Relaxed point defects in Y3BiO6 (R-3)

Each is one defect in a periodic cell, named by the atoms that it adds and removes. Nearby atoms may have rearranged, and its site needn't be the most stable one. Unless it was free, the lattice is the bulk crystal's, which may come from another functional.

Pd in place of one Y atom (Bi6O36PdY17, charge -1), loosely relaxed in r2SCAN:
60
Lattice="4.843 -8.3884 0 -4.843 -8.3884 0 0 0 -11.4793" pbc="T T T"
Bi 4.699 -8.238 -11.311
O 1.917 -11.471 -10.766
O -1.245 -13.158 -10.746
O -0.815 -9.344 -10.665
O 2.888 -8.659 -10.235
Y 0.901 -7.847 -10.078
Y -2.39 -5.269 -10.061
Y 1.535 -3.695 -10.071
O 0.631 -1.526 -9.954
Bi 0.033 -11.259 -9.467
O -3.903 -6.789 -9.457
O -0.537 -4.059 -9.456
O -1.063 -6.952 -9.258
Pd -1.015 -14.404 -9.064
Y 3.263 -10.49 -9.074
O 1.783 -5.819 -9.056
Y -2.502 -8.69 -9.046
O -2.135 -10.914 -8.422
O 1.066 -9.539 -8.422
O 1.623 -12.453 -8.247
Bi -0.035 -5.561 -7.653
O -0.788 -14.933 -6.999
O 3.62 -10.124 -6.88
O -2.73 -8.583 -6.85
Y 0.982 -13.375 -6.365
Y -2.372 -10.857 -6.227
Y 1.472 -9.322 -6.245
O 0.655 -7.169 -6.172
O 1.05 -4.234 -6.089
O -1.646 -5.356 -5.953
Bi 0.011 -16.746 -5.825
O -1.005 -12.553 -5.556
O -0.616 -9.599 -5.387
O 1.711 -11.412 -5.282
Y 2.414 -5.913 -5.338
Y -1.46 -7.494 -5.226
Y -0.887 -3.336 -5.188
O 2.774 -8.172 -4.662
O -3.656 -6.712 -4.648
O 0.896 -1.879 -4.571
Bi -0.027 -11.226 -3.825
O 2.068 -5.777 -3.131
O -1.223 -7.315 -3.045
O -0.869 -3.616 -2.988
Y 2.462 -8.056 -2.446
Y -3.398 -6.531 -2.422
O 1.049 -9.839 -2.327
Y 0.901 -2.148 -2.326
O 0.654 -12.783 -2.245
O -1.707 -10.928 -2.171
Bi -0.019 -5.577 -1.932
O -0.676 -15.205 -1.692
O -3.145 -8.592 -1.472
Y -1.484 -13.124 -1.444
Y 2.361 -11.478 -1.42
O 3.813 -9.657 -1.443
Y -0.925 -8.966 -1.385
O 0.838 -7.446 -0.814
O -2.06 -5.422 -0.812
O 1.213 -3.921 -0.795

Pd in place of one Y atom (Bi6O36PdY17, charge +1), loosely relaxed in r2SCAN:
60
Lattice="4.843 -8.3884 0 -4.843 -8.3884 0 0 0 -11.4793" pbc="T T T"
Bi -0.009 -16.758 -11.458
O -1.203 -12.804 -10.61
O 1.96 -11.473 -10.647
O -0.762 -9.368 -10.643
O 3.09 -8.454 -10.37
O -3.58 -7.217 -10.325
Y 0.976 -7.777 -10.08
Y -2.376 -5.316 -10.111
Y 1.461 -3.719 -10.057
O 0.62 -1.526 -10.12
Bi 0.002 -11.189 -9.462
O -0.639 -4.003 -9.265
O -1.019 -6.947 -9.217
O 1.782 -5.853 -9.172
Y 3.349 -10.316 -9.111
Y -2.423 -8.706 -9.092
Pd -1.066 -13.932 -8.801
O 0.914 -13.289 -8.476
O -2.234 -10.897 -8.462
O 1.306 -9.394 -8.455
Bi 0.004 -5.588 -7.602
O -0.948 -14.813 -6.907
O 3.664 -10.083 -6.898
O -2.786 -8.542 -6.878
Y 0.883 -13.435 -6.258
Y -2.414 -10.84 -6.237
Y 1.477 -9.245 -6.242
O -1.706 -5.347 -6.065
O 0.618 -7.149 -6.02
O 1.03 -4.221 -5.994
Bi 4.821 -8.361 -5.809
O 1.663 -11.405 -5.455
O -1.053 -12.492 -5.365
O -0.653 -9.599 -5.411
Y -1.508 -7.495 -5.223
Y 2.393 -5.892 -5.216
Y -0.943 -3.325 -5.234
O 2.773 -8.207 -4.574
O -3.682 -6.672 -4.577
O 0.851 -1.795 -4.61
Bi 0.007 -11.169 -3.854
O -1.313 -7.381 -2.995
O 2.244 -5.817 -2.972
O -0.917 -3.54 -3.015
Y 2.465 -8.053 -2.369
Y -3.36 -6.485 -2.382
Y 0.902 -2.219 -2.411
O 0.641 -12.786 -2.205
O -1.711 -10.924 -2.229
O 1.079 -9.795 -2.17
Bi 0.002 -5.579 -1.98
O -0.608 -15.251 -1.356
Y 2.357 -11.484 -1.371
O 3.884 -9.669 -1.413
Y -0.897 -8.973 -1.359
O -3.241 -8.631 -1.391
Y -1.456 -13.053 -1.35
O 0.775 -7.377 -0.815
O -1.967 -5.343 -0.846
O 1.193 -3.975 -0.803

Pd in place of one Y atom (Bi6O36PdY17, charge +3), loosely relaxed in r2SCAN:
60
Lattice="4.843 -8.3884 0 -4.843 -8.3884 0 0 0 -11.4793" pbc="T T T"
Bi -0.002 -16.77 -11.456
O 1.955 -11.462 -10.69
O -0.773 -9.377 -10.69
O -1.188 -12.839 -10.648
O 3.105 -8.469 -10.361
O -3.575 -7.23 -10.32
Y 0.996 -7.812 -10.072
Y -2.411 -5.315 -10.114
Y 1.49 -3.698 -10.056
O 0.624 -1.53 -10.116
Bi -0.005 -11.197 -9.489
O -0.628 -4.029 -9.297
O -1.005 -6.939 -9.235
O 1.777 -5.857 -9.183
Y 3.342 -10.349 -9.108
Y -2.394 -8.723 -9.093
Pd -1.076 -13.892 -8.785
O 0.913 -13.26 -8.447
O -2.214 -10.907 -8.438
O 1.284 -9.427 -8.436
Bi 0.006 -5.596 -7.661
O -0.962 -14.694 -6.862
O 3.562 -10.178 -6.855
O -2.663 -8.592 -6.837
Y 0.886 -13.449 -6.232
Y -2.421 -10.83 -6.224
Y 1.5 -9.25 -6.225
O 0.614 -7.192 -6.028
O -1.722 -5.331 -6.049
O 1.071 -4.214 -5.975
Bi 4.831 -8.38 -5.845
O -1.002 -12.453 -5.174
O 1.605 -11.394 -5.177
O -0.617 -9.673 -5.174
Y -1.497 -7.472 -5.221
Y 2.36 -5.918 -5.215
Y -0.907 -3.364 -5.225
O 2.847 -8.186 -4.618
O -3.697 -6.753 -4.62
O 0.801 -1.766 -4.633
Bi -0.002 -11.181 -3.819
O -1.297 -7.298 -2.983
O 2.158 -5.854 -2.962
O -0.828 -3.612 -2.992
O 0.604 -12.699 -2.429
O -1.612 -10.945 -2.431
O 1.022 -9.899 -2.427
Y 2.481 -8.049 -2.417
Y -3.362 -6.508 -2.425
Y 0.901 -2.219 -2.437
Bi 0.005 -5.591 -1.925
O -0.59 -15.254 -1.389
Y -1.476 -13.103 -1.366
Y 2.406 -11.515 -1.392
O 3.855 -9.676 -1.443
Y -0.913 -8.941 -1.384
O -3.231 -8.656 -1.421
O 0.812 -7.532 -0.859
O -2.092 -5.321 -0.885
O 1.302 -3.897 -0.836

Pd in place of one Y atom (Bi6O36PdY17, charge -3), loosely relaxed in r2SCAN:
60
Lattice="4.843 -8.3884 0 -4.843 -8.3884 0 0 0 -11.4793" pbc="T T T"
Bi -0.035 -16.606 -11.307
O -1.202 -12.44 -10.957
O 1.987 -11.512 -10.693
O -0.866 -9.293 -10.673
O 2.899 -8.671 -10.372
Y 1.541 -3.641 -10.159
Y 0.916 -7.885 -10.118
Y -2.299 -5.326 -9.989
O -3.554 -7.092 -9.907
O 0.626 -1.528 -9.949
O 1.56 -5.818 -9.829
Bi 0.013 -11.326 -9.491
O -0.56 -4.004 -9.285
Y 3.328 -10.376 -9.093
Y -2.414 -8.722 -9.029
O -0.955 -7.002 -9.011
O -2.156 -10.98 -8.383
O 1.215 -9.487 -8.39
O 1.288 -12.851 -8.341
Pd 2.875 -6.17 -8.277
Bi 0.228 -5.593 -7.686
O 3.685 -10.051 -6.871
O -2.796 -8.589 -6.812
O -0.743 -14.862 -6.668
Y 0.97 -13.392 -6.284
Y 1.497 -9.233 -6.265
Y -2.38 -10.868 -6.199
O -1.631 -5.351 -6.063
O 0.629 -7.148 -5.974
O 1.07 -4.215 -5.919
Bi -4.825 -8.373 -5.701
O -0.624 -9.583 -5.453
O 1.721 -11.384 -5.445
O -1.003 -12.488 -5.341
Y -1.462 -7.461 -5.252
Y 2.416 -5.902 -5.219
Y -0.897 -3.362 -5.249
O -3.592 -6.674 -4.577
O 0.88 -1.87 -4.579
O 2.754 -8.204 -4.546
Bi 0.067 -11.12 -3.853
O -1.227 -7.329 -3.052
O -0.938 -3.641 -3.065
O 2.057 -5.784 -3.047
O -1.713 -10.906 -2.366
Y -3.372 -6.492 -2.383
Y 0.861 -2.152 -2.389
O 0.684 -12.742 -2.306
Y 2.47 -8.057 -2.34
O 1.056 -9.824 -2.146
Bi -0.019 -5.581 -1.951
O -0.652 -15.119 -1.646
O 3.81 -9.699 -1.563
Y -1.461 -13.013 -1.504
O -3.163 -8.61 -1.532
Y 2.385 -11.477 -1.377
Y -0.946 -8.974 -1.386
O 0.751 -7.445 -0.865
O 1.15 -3.855 -0.887
O -2.041 -5.401 -0.786

Pd in place of one Y atom (Bi6O36PdY17, charge -2, atomic moments summing to 1 μB), loosely relaxed in r2SCAN:
60
Lattice="4.843 -8.3884 0 -4.843 -8.3884 0 0 0 -11.4793" pbc="T T T"
Bi 4.723 -8.23 -11.258
O -1.24 -12.85 -10.816
O 1.885 -11.515 -10.764
O -0.831 -9.356 -10.652
O 2.901 -8.685 -10.215
Y 0.916 -7.867 -10.05
Y -2.381 -5.322 -10.071
Y 1.519 -3.694 -10.107
O 0.634 -1.55 -9.976
O -3.767 -6.979 -9.645
Bi -0.006 -11.342 -9.458
O -0.567 -4.067 -9.5
O -1.031 -6.975 -9.187
O 1.656 -5.845 -9.186
Pd -0.962 -14.32 -9.07
Y 3.237 -10.514 -9.071
Y -2.464 -8.724 -9.05
O -2.17 -10.955 -8.406
O 1.106 -9.541 -8.396
O 1.637 -12.564 -8.246
Bi -0.022 -5.547 -7.705
O -0.734 -14.879 -6.852
O 3.634 -10.138 -6.889
O -2.726 -8.577 -6.84
Y 0.992 -13.38 -6.315
Y 1.496 -9.302 -6.255
Y -2.374 -10.851 -6.213
O 0.681 -7.153 -6.195
O 1.08 -4.229 -6.069
O -1.648 -5.356 -5.897
Bi 0.022 -16.73 -5.806
O -0.996 -12.514 -5.486
O -0.596 -9.581 -5.412
O 1.727 -11.394 -5.293
Y 2.431 -5.904 -5.33
Y -1.443 -7.483 -5.233
Y -0.87 -3.347 -5.2
O 2.779 -8.172 -4.633
O -3.635 -6.748 -4.611
O 0.909 -1.888 -4.557
Bi -0.003 -11.176 -3.833
O 2.059 -5.774 -3.127
O -1.208 -7.342 -3.047
O -0.876 -3.628 -3.003
Y 2.475 -8.049 -2.415
Y -3.391 -6.533 -2.404
O 0.67 -12.769 -2.284
O 1.054 -9.823 -2.269
Y 0.887 -2.142 -2.33
O -1.709 -10.908 -2.207
Bi -0.011 -5.582 -1.95
O -0.672 -15.161 -1.677
Y -1.474 -13.071 -1.48
O 3.8 -9.673 -1.49
O -3.144 -8.59 -1.469
Y 2.368 -11.479 -1.414
Y -0.925 -8.967 -1.363
O 0.834 -7.439 -0.799
O -2.059 -5.433 -0.818
O 1.19 -3.917 -0.837

Pd in place of one Y atom (Bi6O36PdY17, atomic moments summing to 0.9 μB), loosely relaxed in r2SCAN:
60
Lattice="4.843 -8.3884 0 -4.843 -8.3884 0 0 0 -11.4793" pbc="T T T"
Bi -0.02 -16.717 -11.418
O 1.981 -11.484 -10.658
O -0.784 -9.359 -10.662
O -1.214 -12.828 -10.633
O 2.998 -8.525 -10.319
O -3.504 -7.19 -10.223
Y 0.964 -7.804 -10.073
Y -2.366 -5.324 -10.097
Y 1.469 -3.694 -10.047
O 0.628 -1.561 -9.994
Bi 0.008 -11.196 -9.486
O -0.628 -4.026 -9.267
O 1.791 -5.865 -9.191
Y 3.351 -10.331 -9.102
Y -2.416 -8.718 -9.075
O -0.989 -6.954 -9.15
Pd -1.065 -13.931 -8.813
O 0.907 -13.248 -8.469
O -2.168 -10.922 -8.42
O 1.245 -9.446 -8.413
Bi 0.032 -5.587 -7.625
O -0.945 -14.808 -6.917
O 3.657 -10.074 -6.885
O -2.785 -8.555 -6.861
Y 0.883 -13.43 -6.261
Y -2.405 -10.839 -6.214
Y 1.47 -9.256 -6.228
O -1.701 -5.35 -6.097
O 0.623 -7.153 -6.029
O 1.041 -4.212 -5.97
Bi 4.82 -8.362 -5.81
O 1.67 -11.414 -5.463
O -1.046 -12.5 -5.364
O -0.655 -9.59 -5.395
Y -1.501 -7.484 -5.233
Y 2.389 -5.889 -5.219
Y -0.938 -3.335 -5.241
O 2.773 -8.195 -4.578
O -3.671 -6.665 -4.591
O 0.832 -1.786 -4.615
Bi 0.018 -11.172 -3.826
O -1.27 -7.326 -3.026
O 2.179 -5.79 -3.003
O -0.914 -3.592 -3.044
Y 2.466 -8.048 -2.366
Y -3.37 -6.484 -2.383
Y 0.891 -2.196 -2.409
O -1.706 -10.93 -2.255
O 0.643 -12.767 -2.209
O 1.061 -9.796 -2.176
Bi -0.001 -5.57 -1.97
O -0.632 -15.194 -1.472
O 3.84 -9.694 -1.507
O -3.197 -8.625 -1.493
Y -1.467 -13.062 -1.372
Y 2.372 -11.475 -1.379
Y -0.92 -8.953 -1.382
O 0.775 -7.387 -0.802
O -1.987 -5.351 -0.832
O 1.196 -3.93 -0.786
